Relaxed surfaces of La3SnO6 (R-3)

Miller indices refer to the conventional cell with roughly a = 10.3 Å, c = 11.5 Å. A slab's termination, or an adsorbate's site, needn't be the most stable one. Unless it was free, the lattice is the bulk crystal's, which may come from another functional.

A (0001) slab (18 La, 36 O and 6 Sn atoms), relaxed in r2SCAN with the first 20 atoms held:
60
Lattice="10.2995 0 0 5.1497 8.9196 0 0 0 26.2391" pbc="T T F"
O 11.141 3.842 11.633
O 8.056 6.27 11.633
O 11.701 7.727 11.633
O 4.104 1.651 12.051
O 6.818 2.729 12.051
O 4.527 4.54 12.051
La 9.334 2.374 12.284
La 13.876 6.896 12.284
La 7.689 8.569 12.284
Sn 10.299 5.946 12.699
La 6.115 0.599 13.115
La 2.611 3.324 13.115
La 6.723 4.996 13.115
O 8.631 0.244 13.347
O 1.045 1.323 13.347
O 5.772 7.353 13.347
O 8.898 4.166 13.765
O 12.543 5.623 13.765
O 9.458 8.051 13.765
Sn 0 0 14.606
O 8.418 0.244 8.059
O 1.152 1.507 8.059
O 5.879 7.168 8.059
La 3.348 0.927 8.659
La 7.823 2.436 8.659
O 9.083 4.322 8.702
La 4.278 5.557 8.659
O 12.314 5.705 8.702
O 9.501 7.812 8.702
Sn 0 0 8.942
La 11.262 3.663 9.28
La 7.84 6.255 9.28
La 11.796 7.922 9.28
O 5.784 1.423 9.504
O 3.49 3.199 9.504
O 6.175 4.298 9.504
O 9.56 1.688 10.071
O 14.357 7.435 10.071
O 6.981 8.716 10.071
Sn 5.15 2.973 10.775
O 6.217 0.368 15.389
O 2.359 3.352 15.389
O 6.873 5.2 15.389
O 9.688 1.556 15.953
O 14.407 7.612 15.953
O 6.803 8.671 15.953
Sn 5.15 2.973 16.06
La 8.763 3.957 16.083
La 12.79 5.611 16.083
La 9.345 8.271 16.083
La 7.691 0.409 16.922
La 1.658 2.054 16.922
La 6.099 6.456 16.922
O 3.944 1.506 17.044
O 7.023 2.663 17.044
O 4.482 4.751 17.044
O 10.892 4.333 17.371
O 8.606 6.24 17.371
O 11.4 7.266 17.371
Sn 10.299 5.946 18.595

A (0001) slab (36 La, 72 O and 12 Sn atoms), relaxed in r2SCAN with the first 42 atoms held:
120
Lattice="10.2995 0 0 0 17.8392 0 0 0 27.0801" pbc="T T F"
Sn 5.15 2.973 11.633
Sn 0 11.893 11.633
O 9.458 2.104 12.474
O 3.748 7.139 12.474
O 7.393 8.596 12.474
O 4.308 11.024 12.474
O 8.898 16.058 12.474
O 2.243 17.516 12.474
O 5.772 1.407 12.892
O 3.482 3.217 12.892
O 6.195 4.296 12.892
O 0.623 10.326 12.892
O 8.631 12.137 12.892
O 1.045 13.215 12.892
La 0.965 3.572 13.124
La 7.761 6.297 13.124
La 1.573 7.97 13.124
La 6.115 12.492 13.124
La 2.611 15.217 13.124
La 6.723 16.889 13.124
Sn 0 0 13.54
Sn 5.15 8.92 13.54
La 3.576 0.95 13.956
La 7.689 2.622 13.956
La 4.184 5.347 13.956
La 8.726 9.87 13.956
La 2.539 11.542 13.956
La 9.334 14.267 13.956
O 9.254 4.624 14.188
O 1.668 5.702 14.188
O 9.677 7.513 14.188
O 4.104 13.543 14.188
O 6.818 14.622 14.188
O 4.527 16.433 14.188
O 8.056 0.324 14.606
O 1.402 1.781 14.606
O 5.991 6.815 14.606
O 2.907 9.243 14.606
O 6.552 10.7 14.606
O 0.841 15.735 14.606
Sn 0 5.946 15.447
Sn 5.15 14.866 15.447
Sn 0.046 0.13 7.723
O 8.615 0.382 8.861
O 9.147 4.429 8.877
O 1.87 5.618 8.901
O 9.574 7.686 8.896
O 0.601 16.317 8.871
O 1.075 1.451 9.124
O 6.405 10.393 9.2
O 3.938 13.401 9.185
O 7.032 14.64 9.172
O 4.486 16.681 9.168
La 6.082 0.498 9.307
La 1.679 13.897 9.335
La 2.483 3.45 9.428
La 7.677 12.322 9.379
La 6.921 5.035 9.477
La 0.877 9.313 9.545
O 5.934 7.027 9.579
O 3.115 9.103 9.584
Sn 10.29 5.934 9.755
La 3.637 6.908 10.145
La 7.593 8.626 10.083
La 4.277 11.158 10.116
La 8.777 15.867 10.147
La 9.282 2.39 10.156
Sn 5.171 14.829 10.183
La 2.519 17.472 10.16
O 4.096 1.674 10.304
O 6.83 2.745 10.328
O 4.505 4.485 10.298
O 1.617 11.646 10.292
O 9.689 13.474 10.326
O 9.254 10.561 10.369
O 0.763 4.05 10.837
O 8.494 6.063 10.91
O 1.081 7.338 10.922
O 6.136 12.548 10.886
O 2.316 15.237 10.866
O 6.918 17.156 10.858
O 3.382 0.683 16.222
O 7.984 2.602 16.214
O 4.164 5.291 16.194
O 9.218 10.501 16.158
O 1.806 11.776 16.17
O 9.537 13.789 16.243
O 1.046 7.278 16.711
O 0.611 4.365 16.754
O 8.682 6.194 16.788
O 5.795 13.355 16.782
O 3.469 15.094 16.752
O 6.203 16.165 16.776
La 7.781 0.367 16.92
La 1.523 1.972 16.933
Sn 5.128 3.01 16.897
La 6.663 10.931 16.935
La 1.018 15.449 16.924
La 6.022 6.681 16.964
La 2.707 9.213 16.997
Sn 0.009 11.906 17.325
La 9.422 8.526 17.535
O 7.185 8.736 17.496
O 4.366 10.812 17.501
La 3.378 12.805 17.603
La 8.621 3.943 17.745
La 2.623 5.517 17.701
La 7.816 14.389 17.652
La 4.217 17.342 17.773
O 5.813 1.159 17.912
O 3.267 3.199 17.908
O 6.362 4.438 17.895
O 3.895 7.446 17.88
O 9.224 16.388 17.956
O 9.698 1.522 18.209
O 0.726 10.153 18.184
O 8.429 12.221 18.179
O 1.153 13.41 18.203
O 1.685 17.457 18.219
Sn 10.253 17.709 19.357

A (21-31) slab (24 La, 48 O and 8 Sn atoms), relaxed in r2SCAN with the first 32 atoms held:
80
Lattice="7.0641 0 0 -1.3327 15.3355 0 0 0 28.1862" pbc="T T F"
O 4.546 13.664 11.798
O 3.391 4.792 11.91
O 2.608 0.492 11.974
La 0.301 0.082 12.291
O 6.146 2.244 12.316
La 3.663 2.522 12.516
La 1.105 5.322 12.489
Sn 2.199 13.606 12.671
La 2.068 9.355 12.826
La 4.627 6.555 12.852
O -0.414 9.633 13.025
La 5.431 11.795 13.05
O 2.341 7.085 13.432
O 3.123 11.385 13.367
O -0.147 13.549 13.543
O 1.554 3.217 13.773
O 6.186 4.828 13.899
Sn 6.62 2.806 14.288
O -0.011 0.784 14.677
O 4.622 2.395 14.802
O 4.99 7.399 15.032
O 2.502 13.863 15.143
O 1.72 9.563 15.208
La -0.588 9.153 15.525
O 5.257 11.315 15.55
La 2.775 11.593 15.75
La 0.216 14.392 15.723
Sn 2.644 7.341 15.904
La 5.071 0.291 16.086
La 2.512 3.09 16.059
O 0.03 3.368 16.259
La 5.875 5.53 16.284
Sn 5.615 15.184 7.907
O -0.85 13.284 8.492
O 2.828 10.94 8.697
O 3.726 14.881 8.652
O 5.194 4.908 9.049
O 2.329 6.668 9.108
La -0.14 6.43 9.214
O 5.672 8.464 9.187
Sn 3.135 4.68 9.284
La 3.295 8.774 9.342
La 0.66 11.607 9.253
La 3.009 0.265 9.644
La 4.14 12.72 9.625
O 0.564 0.766 9.735
La 6.272 2.804 9.921
O 4.105 2.183 10.218
O 1.816 13.263 10.27
O 0.567 4.555 10.415
O 1.122 9.463 10.541
O 5.766 11.083 10.667
Sn 6.186 9.094 11.083
O -0.432 7.084 11.502
O 4.151 8.693 11.596
O 3.294 5.417 16.167
O 0.705 7.156 16.464
O 2.795 0.872 16.941
O 0.672 12.285 16.917
O 5.293 13.889 17.024
O 3.612 7.869 17.497
Sn 5.703 11.845 17.508
O 6.162 9.859 17.827
O 3.696 11.537 18.02
O 5.679 1.12 18.087
O 1.998 3.76 18.273
O 5.501 4.801 18.408
La -0.119 2.912 18.657
La 3.31 5.58 18.86
Sn 3.072 1.04 19.217
La 1.554 12.327 19.202
La 3.907 9.249 19.349
O -0.819 12.573 19.342
La 5.033 14.608 19.342
La 0.422 8.415 19.368
O 2.575 14.426 19.438
O 1.002 0.812 19.537
O 2.337 7.231 19.892
O 1.791 10.221 19.926
O 5.558 8.159 20.294

A (11-20) slab (24 La, 48 O and 8 Sn atoms), relaxed in r2SCAN with the first 32 atoms held:
80
Lattice="9.6709 0 0 1.298 14.0684 0 0 0 25.9395" pbc="T T F"
O 3.693 0.582 11.302
O 4.342 7.616 11.302
La 4.248 3.023 11.396
La 4.897 10.058 11.396
O 2.26 4.266 11.568
O 2.909 11.3 11.568
O 6.642 0.269 11.924
O 7.291 7.303 11.924
La 2.193 6.59 12.004
La 2.842 13.624 12.004
O 9.542 1.202 12.128
O 10.191 8.236 12.128
O 5.514 5.025 12.347
O 6.163 12.059 12.347
Sn 4.835 0 12.97
Sn 0.324 3.517 12.97
Sn 5.484 7.034 12.97
Sn 0.973 10.551 12.97
O 4.806 2.01 13.592
O 5.455 9.044 13.592
O 0.778 5.832 13.811
O 1.427 12.866 13.811
La 8.127 0.444 13.935
La 8.776 7.479 13.935
O 3.678 6.765 14.015
O 4.327 13.8 14.015
O 8.06 2.768 14.372
O 8.709 9.802 14.372
La 6.072 4.011 14.543
La 6.721 11.045 14.543
O 6.627 6.452 14.638
O 7.276 13.487 14.638
Sn 0.28 0.059 8.092
Sn 0.929 7.093 8.092
La 3.71 0.564 8.916
O 9.679 1.965 8.882
La 4.359 7.598 8.916
O 10.328 8.999 8.882
O 5.809 0.014 9.13
O 6.458 7.048 9.13
O 3.105 2.713 9.321
O 3.754 9.747 9.321
O 9.319 6.171 9.437
O 2.435 6.292 9.374
O 9.968 13.205 9.437
O 3.084 13.326 9.374
La 1.202 3.958 9.488
La 1.851 10.992 9.488
La 7.785 1.5 10.245
O 6.241 3.2 10.156
La 8.434 8.534 10.245
O 6.89 10.234 10.156
La 7.195 5.299 10.418
La 7.844 12.333 10.418
O 9.035 3.938 11.347
O 9.684 10.972 11.347
O 1.361 3.059 14.524
O 2.01 10.093 14.524
La 3.196 1.749 15.456
La 3.845 8.783 15.456
La 2.04 5.571 15.843
La 2.689 12.605 15.843
O 4.086 4.049 16.026
O 4.735 11.083 16.026
O 8.13 0.466 16.336
O 8.779 7.5 16.336
O 1.403 0.837 16.447
O 2.052 7.872 16.447
La 9.368 2.586 16.515
La 10.017 9.621 16.515
O 6.871 4.176 16.82
O 7.52 11.21 16.82
La 6.981 6.627 17.001
La 7.63 13.661 17.001
O 5.046 1.528 17.092
O 0.766 4.35 17.143
O 5.695 8.562 17.092
O 1.415 11.384 17.143
Sn 5.123 3.486 17.795
Sn 5.772 10.52 17.795

A (10-10) slab (24 La, 48 O and 8 Sn atoms), relaxed in r2SCAN with the first 30 atoms held:
80
Lattice="10.2995 0 0 0 11.4401 0 0 0 27.5328" pbc="T T F"
O 0.841 2.972 11.662
La 8.726 9.949 11.743
O 8.898 0.841 11.986
O 6.195 5.072 12.116
O 0.623 8.886 12.2
O 4.527 2.554 12.36
O 9.254 6.368 12.444
O 6.552 10.599 12.574
La 6.723 1.491 12.816
O 4.308 8.468 12.898
La 4.184 6.136 13.167
O 2.243 0.841 13.443
La 2.539 9.949 13.415
O 1.668 6.368 13.522
Sn 0 1.907 13.766
Sn 0 7.627 13.766
O 8.631 8.886 14.01
O 8.056 2.972 14.09
La 7.761 5.304 14.117
La 6.115 9.118 14.365
O 5.991 6.786 14.635
La 3.576 2.322 14.716
O 3.748 4.654 14.959
O 1.045 8.886 15.089
O 5.772 1.259 15.173
O 9.677 6.368 15.333
O 4.104 10.181 15.417
O 1.402 2.972 15.547
La 1.573 5.304 15.79
O 9.458 0.841 15.871
Sn 10.188 0.097 7.921
O 7.724 7.108 8.085
La 7.774 9.191 8.099
O 8.377 1.045 8.327
O 5.911 10.583 8.304
La 6.074 1.354 8.565
La 3.746 6.214 8.982
O 0.886 1.165 9.294
O 5.702 5.022 9.318
O 9.741 9.949 9.347
O 4.233 2.443 9.523
O 4.025 8.351 9.489
O 1.633 6.753 9.616
La 1.615 9.036 9.941
O 9.351 4.67 10.052
La 7.631 6.162 10.123
La 9.295 2.383 10.197
O 7.136 8.749 10.345
Sn 5.234 9.85 10.342
O 6.816 2.458 10.563
Sn 5.163 3.766 10.827
La 2.568 1.473 10.999
O 3.483 5.07 11.057
O 2.597 10.604 11.163
La 0.89 5.302 11.309
La 9.411 10.006 16.092
O 6.908 4.692 16.32
La 7.656 2.327 16.378
Sn 5.195 5.797 16.513
O 6.923 10.182 16.52
Sn 5.137 0.012 16.697
O 3.398 6.781 16.866
O 3.442 1.291 17.037
La 2.675 9.124 17.137
La 0.818 1.952 17.473
La 8.782 5.866 17.535
O 9.313 3.5 17.555
O 6.35 7.043 17.687
O 0.796 10.516 17.837
O 0.747 5.8 17.902
O 6.117 1.263 18.003
O 4.567 4.662 18.118
O 9.001 8.451 18.138
O 4.626 10.071 18.169
La 6.671 9.049 18.485
La 4.293 2.515 18.789
O 2.206 3.314 19.018
La 2.565 5.8 19.034
O 1.887 8.103 19.19
Sn 0.201 9.288 19.442
